Relaxed structures: amorphous Ti38Nb29Si17Al16 oxide

A learned potential made each cell by melting and quenching, and DFT then relaxed it at 0 K.

A cell of the glass, with its volume free (Al5Nb9O66Si6Ti12), relaxed in r2SCAN+rVV10:
98
Lattice="10.8373 0 0 0 10.8373 0 0 0 10.8373" pbc="T T T"
O 4.975 10.094 0.039
O 6.297 1.595 0.086
O 3.833 3.018 0.078
Ti 4.734 6.896 0.504
O 8.12 9.027 0.541
Nb 6.956 10.59 0.575
O 8.591 0.809 0.769
O 6.633 6.567 0.905
O 2.449 9.852 1.005
O 1.596 2.551 1.223
O 10.418 4.985 1.158
Si 0.858 9.78 1.16
Ti 9.045 3.682 1.358
O 3.542 5.831 1.401
Si 3.209 2.556 1.522
O 0.197 0.247 1.836
O 4.749 8.149 1.819
Ti 4.141 9.87 1.781
O 0.355 8.516 2.021
Si 9.541 0.794 2.095
O 3.826 1.169 2.125
Ti 10.749 6.719 2.081
O 5.969 10.663 2.2
O 8.978 6.939 2.435
O 9.66 2.363 2.457
O 7.945 4.399 2.511
O 3.491 3.595 2.714
Si 3.931 5.144 2.856
Nb 7.201 6.786 2.928
O 5.553 5.2 3.039
O 8.747 10.681 3.139
O 0.638 5.932 3.406
O 6.137 2.469 3.495
O 3.694 9.774 3.648
Ti 5.063 1.143 3.674
O 7.089 8.426 3.685
Al 6.795 4.097 3.874
O 3.266 5.765 4.159
O 7.328 5.82 4.539
Ti 8.033 9.932 4.61
O 6.143 10.681 4.699
Al 1.696 6.007 4.802
O 9.54 8.862 5.012
O 3.961 1.784 5.107
O 1.577 7.755 5.105
Ti 3.003 9.121 5.166
O 1.479 10.098 5.459
O 8.548 0.737 5.553
O 7.316 3.62 5.602
O 0.959 5.204 6.141
Nb 0.184 8.84 6.067
Al 7.547 5.317 6.347
O 9.175 5.915 6.334
O 3.885 7.77 6.322
O 3.948 10.346 6.311
Ti 8.034 2.104 6.483
Ti 5.816 10.366 6.47
O 7.374 9.363 6.585
O 5.933 5.992 6.795
O 6.194 1.257 6.938
Nb 3.502 1.45 6.91
Si 10.613 5.849 7.005
O 9.591 2.985 7.099
O 1.814 0.941 7.257
O 0.209 7.409 7.343
O 10.693 10.088 7.564
Nb 4.773 7.03 7.747
O 3.238 3.107 7.826
O 5.383 9.061 8
O 7.773 4.775 8.227
O 3.443 5.741 8.321
Al 7.269 8.939 8.361
O 7.949 2.017 8.514
O 10.455 5.08 8.483
O 4.408 0.646 8.629
Ti 9.111 3.503 8.732
O 5.481 3.267 8.758
O 8.971 8.73 8.84
O 2.548 9.586 8.805
Nb 1.106 10.656 8.789
O 6.8 7.251 8.862
Nb 6.136 1.577 9.113
Nb 3.808 4.149 9.305
Al 4.274 9.632 9.322
O 6.995 10.466 9.367
O 1.367 1.433 9.756
O 4.243 7.796 9.801
Nb 7.243 5.7 9.947
O 1.712 4.234 10.016
O 5.284 5.356 10.057
O 10.304 3.098 10.324
Ti 0.116 5.476 10.259
O 9.011 6.481 10.299
Ti 9.515 8.336 10.397
O 0.184 9.725 10.449
Si 1.061 2.794 10.553
O 8.005 4.016 10.603
O 0.551 7.058 10.795

A cell of the glass, with its volume free (Al6Nb10O70Si5Ti13), relaxed in r2SCAN+rVV10:
104
Lattice="10.8251 0 0 0 10.8251 0 0 0 10.8251" pbc="T T T"
Ti 5.238 4.701 0.329
O 8.821 5.11 0.298
O 8.16 7.788 0.331
Si 4.057 0.815 0.436
O 5.615 1.15 0.435
O 1.291 4.035 0.373
O 10.016 0.471 0.558
O 4.529 6.488 0.615
Si 7.207 0.987 0.808
O 10.734 6.932 0.868
O 1.271 9.658 1.099
O 4.093 3.702 1.164
Nb 2.22 2.958 1.336
O 7.377 10.274 1.399
O 6.522 4.641 1.781
Nb 1.231 7.79 1.812
O 3.336 0.83 1.862
O 0.884 1.698 2.016
O 7.669 1.992 1.967
Al 8.276 4.946 1.964
Nb 7.927 8.547 1.994
Nb 10.743 0.057 2.158
O 9.755 9.139 2.186
O 6.044 7.992 2.25
O 2.311 6.439 2.478
O 3.248 8.783 2.525
Ti 4.444 7.351 2.597
O 8.349 6.534 2.76
O 2.253 3.742 3.11
O 9.262 3.87 3.058
Al 3.196 10.44 3.126
Al 5.613 4.309 3.28
Al 8.612 2.174 3.404
O 4.346 5.531 3.365
O 9.512 0.598 3.573
O 5.051 2.733 3.571
O 0.678 8.15 3.636
O 1.504 10.643 3.895
Ti 2.574 5.216 3.97
O 4.486 0.128 4.142
O 8.032 8.531 4.18
O 6.7 5.102 4.389
O 0.711 5.435 4.503
O 4.786 7.767 4.498
Si 4.525 1.657 4.628
Ti 7.741 6.468 4.619
Ti 10.184 4.322 4.723
O 0.09 2.576 4.883
O 2.958 2.005 5.044
O 7.973 2.622 4.98
O 7.263 0.205 5.095
Ti 8.61 9.902 5.146
Ti 1.325 1.34 5.197
Nb 1.165 8.812 5.296
O 9.087 5.605 5.418
O 2.348 7.152 5.459
Si 7.07 1.639 5.897
O 5.467 1.856 5.937
O 2.909 4.837 5.888
O 2.783 9.52 5.879
O 10.472 9.917 5.897
Ti 4.053 8.047 6.02
O 6.959 7.054 6.327
Ti 1.333 5.99 6.651
O 0.272 7.654 6.713
O 0.143 4.395 6.793
O 8.231 9.208 6.866
O 1.345 1.112 7.016
O 5.314 9.102 7.039
O 7.587 1.486 7.391
O 5.677 4.231 7.394
Ti 3.962 4.847 7.449
O 4.435 6.693 7.365
Ti 9.955 8.931 7.795
Nb 6.937 7.812 7.93
O 3.976 0.695 8.128
O 2.797 3.366 8.061
O 8.293 3.987 8.115
O 2.2 6.087 8.164
Nb 10.115 4.068 8.413
Nb 2.4 1.672 8.486
Si 6.788 4.493 8.561
O 3.071 8.746 8.63
O 9.535 10.674 8.591
Al 7.855 0.442 8.699
O 8.819 7.743 8.666
Nb 4.786 9.886 8.711
O 6.963 6.095 8.829
O 6.661 10 8.972
O 10.486 5.674 9.134
O 10.808 2.479 9.16
O 0.335 8.717 9.227
O 4.174 5.126 9.431
O 5.344 8.002 9.418
O 1.297 0.307 9.577
Nb 3.737 6.952 9.623
Al 10.42 0.846 9.743
O 6.344 3.813 9.95
Ti 1.812 9.348 9.994
O 7.965 1.262 10.219
Ti 9.412 6.615 10.437
O 3.115 1.911 10.451
O 3.842 10.205 10.498
O 2.348 7.655 10.807

A cell of the glass, with its volume free (Al5Nb9O66Si6Ti12), relaxed in r2SCAN+rVV10:
98
Lattice="10.8538 0 0 0 10.8538 0 0 0 10.8538" pbc="T T T"
Nb 2.69 6.019 0.036
O 4.065 2.704 0.127
O 5.854 8.087 0.1
Nb 9.837 6.37 0.172
O 0.835 6.068 0.299
O 3.549 10.139 0.276
O 8.068 0.097 0.374
O 1.378 3.076 0.423
O 9.433 2.486 0.59
O 3.187 7.615 0.681
O 8.028 6.716 0.786
Si 2.821 3.169 1.14
Si 6.672 7.451 1.309
O 5.571 0.514 1.358
O 3.056 4.762 1.413
O 0.96 9.958 1.533
O 9.891 5.009 1.937
O 5.815 6.312 2.125
Nb 7.116 10.661 2.052
O 10.378 7.498 2.177
O 6.989 8.77 2.23
O 2.949 2.103 2.322
O 7.489 3.95 2.311
Nb 9.147 3.169 2.45
O 8.159 1.5 2.738
O 9.283 10.091 2.705
Nb 0.056 9.187 2.98
O 4.984 3.594 3.216
Nb 6.189 4.948 3.427
O 10.513 1.867 3.511
Nb 9.698 6.151 3.586
O 7.924 6.188 3.853
O 1.903 9.101 3.913
Ti 3.821 2.226 4.002
O 6.957 10.766 3.974
O 1.638 3.591 4.135
O 9.314 4.039 4.227
O 2.712 6.102 4.163
Ti 8.951 0.429 4.273
O 4.504 0.593 4.392
O 2.098 1.099 4.542
Si 0.88 2.186 4.545
O 10.036 7.963 4.583
O 4.591 8.92 4.747
O 10.694 10.404 4.727
O 0.215 5.701 4.793
Si 1.683 5.066 4.868
O 5.32 5.941 4.852
Nb 3.051 10.212 4.886
Ti 4.017 7.1 4.991
O 6.789 3.916 5.257
Ti 6.473 9.681 5.519
O 8.437 9.952 5.549
O 3.981 3.052 5.571
Al 8.424 3.466 5.639
O 8.74 1.703 5.677
O 6.81 8.032 5.955
Ti 10.081 9.137 5.996
O 0.428 2.253 6.105
Al 5.435 3.536 6.357
O 1.97 4.846 6.427
O 2.775 9.848 6.645
O 3.409 7.086 6.68
O 6.29 10.58 7.084
Ti 10.02 1.66 7.235
O 8.513 5.943 7.194
O 0.566 8.415 7.236
O 9.089 3.543 7.307
O 6.147 2.341 7.353
Al 7.679 7.46 7.355
O 10.345 10.743 7.447
O 4.865 4.824 7.453
O 8.978 8.617 7.679
Ti 2.958 5.139 7.874
Ti 2.594 8.305 7.905
Si 6.51 0.995 8.082
Si 8.667 4.784 8.296
O 6.455 7.08 8.531
O 8.106 1.135 8.615
Ti 10.483 9.134 8.71
O 2.355 3.774 8.818
Ti 5.825 5.507 8.914
O 2.22 6.536 8.885
O 4 8.666 8.866
O 10.657 2.155 8.969
O 7.27 4.4 9.061
O 5.569 0.748 9.403
O 1.501 9.074 9.439
Al 1.417 2.554 9.623
O 9.642 5.173 9.557
O 2.313 1.016 9.89
O 4.332 5.543 9.931
O 9.947 7.94 10.074
O 10.555 10.642 10.132
Nb 9.235 1.125 10.214
Al 4.297 8.627 10.58
Ti 4.401 0.967 10.739
Ti 1.675 10.34 10.707

A cell of the glass, with its volume free (Al5Nb9O66Si5Ti13), relaxed in r2SCAN+rVV10:
98
Lattice="10.8538 0 0 0 10.8538 0 0 0 10.8538" pbc="T T T"
O 10.005 4.679 0.075
O 5.191 9.949 0.21
O 8.848 10.681 0.327
O 3.282 3.507 0.544
Nb 3.881 5.279 0.491
O 8.335 8.264 0.537
Ti 7.082 9.821 0.548
O 5.572 2.258 0.735
Si 3.948 2.037 0.796
Ti 1.648 8.176 0.937
O 2.666 9.743 1.072
O 2.576 6.52 1.163
O 10.851 9.185 1.295
O 10.421 1.607 1.369
O 8.239 3.199 1.52
Si 9.144 4.585 1.499
O 8.045 5.748 1.724
O 5.097 5.275 1.843
O 6.461 8.591 1.901
O 7 0.281 2.024
Ti 6.79 2.283 2.072
Al 7.833 7.43 2.137
O 3.5 1.403 2.18
Al 2.909 10.695 2.566
O 10.216 4.571 2.721
O 4.161 7.468 2.944
O 1.331 7.965 2.893
Ti 0.055 1.235 3.097
O 9.219 7.909 3.143
O 1.13 2.665 3.234
Ti 10.56 9.007 3.231
O 9.366 10.588 3.2
O 1.248 10.724 3.222
O 6.02 3.334 3.308
O 1.907 5.098 3.421
Al 5.42 8.601 3.366
Ti 2.638 6.773 3.475
Si 7.784 10.832 3.462
Si 0.642 4.154 3.643
Ti 5.976 5.243 3.593
O 4.195 10.011 3.58
O 6.707 7.118 3.806
O 7.549 1.492 3.991
O 7.022 9.638 4.27
O 10.064 1.749 4.701
O 7.462 4.744 4.685
O 4.641 5.45 4.735
Ti 7.301 3.02 5.101
O 10.688 9.178 5.133
O 0.174 4.103 5.23
O 2.679 7.128 5.267
Al 4.036 9.93 5.33
O 4.984 8.416 5.406
Nb 7.262 7.982 5.612
O 2.337 10.149 5.836
O 5.764 2.825 5.995
Ti 4.233 6.697 6.097
O 8.912 7.322 6.111
O 4.462 0.513 6.22
Nb 10.63 2.543 6.287
O 1.7 2.19 6.432
O 8.49 2.842 6.563
O 6.326 6.699 6.61
Nb 0.666 9.812 6.614
O 10.647 0.55 6.998
O 7.048 9.261 7.009
Nb 3.01 1.087 7.237
O 4.755 5.133 7.395
Ti 5.19 3.402 7.568
O 3.267 7.073 7.704
O 0.722 8.263 7.697
Ti 9.49 6.758 7.808
O 10.299 3.594 7.996
O 3.846 2.394 8.263
Al 8.442 3.529 8.259
O 8.242 5.465 8.298
O 0.174 5.911 8.311
O 2.375 10.677 8.423
Ti 6.252 5.871 8.476
Si 6.358 9.158 8.487
O 4.808 9.672 8.498
O 6.638 3.735 8.566
Nb 1.813 7.029 8.815
O 9.195 8.135 8.851
O 6.379 7.593 8.977
O 8.748 2.266 9.535
O 7.214 10.007 9.536
Ti 0.382 4.275 9.604
O 10.742 10.548 9.617
O 2.047 5.284 9.703
O 5.053 5.58 9.94
O 0.678 2.544 9.962
O 2.776 8.249 10.013
Nb 3.68 10.053 10.06
Nb 10.047 1.309 10.419
O 0.457 7.649 10.386
O 3.476 1.038 10.453
Nb 9.837 9.051 10.453

A cell of the glass, with its volume free (Al5Nb9O66Si6Ti12), relaxed in r2SCAN+rVV10:
98
Lattice="10.6825 0 0 0 10.6825 0 0 0 10.6825" pbc="T T T"
Si 4.572 9.903 0.144
O 7.25 10.107 0.126
O 2.965 9.694 0.196
O 9.836 3.526 0.278
Ti 7.909 6.647 0.417
Ti 1.951 2.81 0.48
O 8.92 8.248 0.487
O 2.621 4.945 0.723
O 1.31 0.845 1.06
O 7.59 4.594 1.129
O 3.432 2.457 1.263
O 5.085 5.282 1.609
O 0.631 8.042 1.63
O 5.189 9.418 1.593
O 6.915 7.396 1.744
Nb 7.39 9.25 1.724
O 9.387 6.082 1.917
O 0.848 3.308 1.976
Nb 9.721 4.126 2.045
Si 3.52 5.447 1.989
Si 6.317 4.413 2.191
O 8.276 0.27 2.325
O 5.863 2.888 2.376
O 3.215 6.958 2.388
Al 1.721 0.445 2.78
Al 1.958 8.043 2.809
O 2.672 9.654 2.945
Ti 4.247 2.369 3.108
O 8.895 2.804 3.07
O 3.108 4.351 3.135
O 8.938 8.583 3.218
Al 4.56 9.665 3.329
O 0.13 0.12 3.413
O 4.64 0.724 3.41
Ti 9.916 6.996 3.42
O 2.259 1.899 3.625
O 0.067 4.901 3.601
O 6.528 9.368 3.605
Nb 9.241 0.982 3.684
O 6.723 4.93 3.67
Ti 1.496 3.621 3.858
O 1.007 7.319 4.212
O 8.566 6.691 4.662
Nb 7.689 8.532 4.876
O 4.242 8.851 4.855
O 4.46 3.084 4.954
O 6.2 7.18 5.041
O 8.37 0.03 5.06
O 10.673 2.279 5.133
Ti 7.175 5.386 5.359
O 3.549 6.361 5.355
O 8.53 4.281 5.52
O 1.977 4.375 5.459
Si 4.669 7.513 5.596
O 9.533 8.61 5.938
Nb 1.602 6.41 6.022
Si 0.862 1.599 6.4
Nb 3.839 3.985 6.388
O 6.837 9.317 6.452
O 0.839 10.657 6.455
O 2.391 2.072 6.602
O 5.557 5.025 6.609
O 7.912 2.018 6.737
Ti 9.307 3.112 6.71
O 10.649 5.816 6.765
O 1.548 7.999 6.943
Ti 7.846 0.228 6.994
O 7.681 6.333 7.231
O 4.906 7.675 7.223
Nb 10.577 9.183 7.278
O 2.615 5.44 7.533
O 10.648 2.194 7.603
O 3.93 10.614 7.579
Ti 5.241 9.499 7.844
O 4.251 2.985 7.916
O 9.256 10.421 7.946
Al 3.279 1.498 8.038
Ti 9.284 6.125 8.048
O 9.04 4.147 8.215
O 6.506 0.251 8.283
Nb 5.911 6.01 8.498
O 9.959 7.836 8.575
O 6.619 4.526 9.24
O 2.245 1.205 9.462
O 1.78 3.721 9.489
Nb 2.434 5.459 9.478
O 4.281 5.963 9.456
O 6.855 7.136 9.644
O 5.035 8.989 9.556
O 0.618 9.685 9.825
Ti 8.291 3.775 9.912
O 9.143 5.838 9.915
O 1.216 6.782 9.888
Al 6.619 0.816 9.956
O 7.686 2.152 9.997
Si 1.771 10.672 10.42
O 4.967 0.75 10.486
Ti 0.016 8.067 10.577

A cell of the glass, with its volume free (Al6Nb10O68Si5Ti12), relaxed in r2SCAN+rVV10:
101
Lattice="10.9563 0 0 0 10.9563 0 0 0 10.9563" pbc="T T T"
O 9.946 10.235 0.093
O 10.604 5.096 0.221
O 0.278 7.853 0.518
Ti 4.68 1.768 0.64
O 8.292 3.687 0.722
Nb 4.392 5.148 0.681
O 8.803 1.171 1.312
O 1.321 2.398 1.313
Ti 2.08 8.143 1.281
O 3.812 3.502 1.442
O 8.824 7 1.393
O 3.88 7.13 1.371
Al 10.662 6.375 1.483
Al 9.453 10.599 1.793
O 6.128 1.87 1.864
O 3.748 1.126 2.125
Nb 8 2.689 2.224
O 8.122 9.584 2.207
O 1.405 6.665 2.258
O 1.979 9.445 2.403
O 6.292 7.542 2.5
Nb 2.506 2.766 2.743
Si 4.793 7.031 2.749
O 4.813 5.407 2.796
Ti 7.999 7.976 2.815
O 10.634 10.533 3.035
O 10.387 5.65 3.174
O 7.074 4.1 3.267
O 9.457 2.928 3.39
O 2.054 4.377 3.427
Ti 5.169 1.081 3.48
O 5.053 10.208 3.494
Al 1.137 5.836 3.841
O 1.75 1.445 3.944
O 4.39 2.896 3.865
O 4.173 7.769 4.021
O 7.009 1.315 4.139
Nb 1.237 10.625 4.057
Ti 5.595 4.214 4.28
Al 9.855 4.38 4.254
O 8.539 8.006 4.523
Si 4.236 9.297 4.558
O 2.738 9.752 4.859
O 1.469 6.959 5.153
O 4.404 1.002 5.337
O 0.364 4.442 5.318
O 5.234 5.525 5.443
O 8.75 4.853 5.523
Si 7.208 1.66 5.713
O 8.909 10.362 5.824
O 0.486 10.653 5.77
O 6.581 3.182 5.925
Si 8.846 8.748 5.94
O 5.026 9.422 5.988
O 8.734 2.04 6.248
O 10.221 8.116 6.491
Ti 10.071 0.619 6.674
O 6.612 0.617 6.791
O 0.319 2.126 6.842
Nb 1.012 7.485 6.869
Nb 8.278 3.976 7.046
O 7.652 8.337 6.963
Nb 4.675 0.609 7.095
Nb 0.83 3.884 7.097
Al 5.445 5.727 7.116
O 2.727 3.87 7.154
Ti 5.966 8.734 7.384
O 7.105 5.317 7.644
O 2.505 8.372 7.581
O 0.893 5.88 7.702
O 5.153 7.278 7.805
O 3.081 10.873 7.845
O 4.557 2.168 8.077
O 9.907 4.152 8.068
O 9.732 0.28 8.411
O 4.918 4.711 8.43
O 5.529 10.068 8.616
O 0.406 8.888 8.807
O 7.68 3.161 8.955
Nb 3.447 3.517 8.963
Nb 2.121 9.691 9.018
O 1.424 3.357 9.135
Ti 6.572 4.467 9.502
O 8.875 7.966 9.784
O 1.254 0.317 9.868
O 8.18 5.52 9.92
O 7.473 0.191 10.013
Ti 9.181 0.718 10.093
Si 6.166 10.186 10.145
Ti 9.494 4.166 10.22
Al 10.364 8.711 10.225
O 3.166 2.109 10.318
O 10.199 2.327 10.253
O 3.143 5.096 10.311
Ti 1.213 2.014 10.442
O 5.296 3.461 10.537
O 6.494 8.678 10.642
O 2.734 8.907 10.55
Ti 7.686 7.19 10.782
O 5.07 0.113 10.936
O 6.002 5.859 10.905
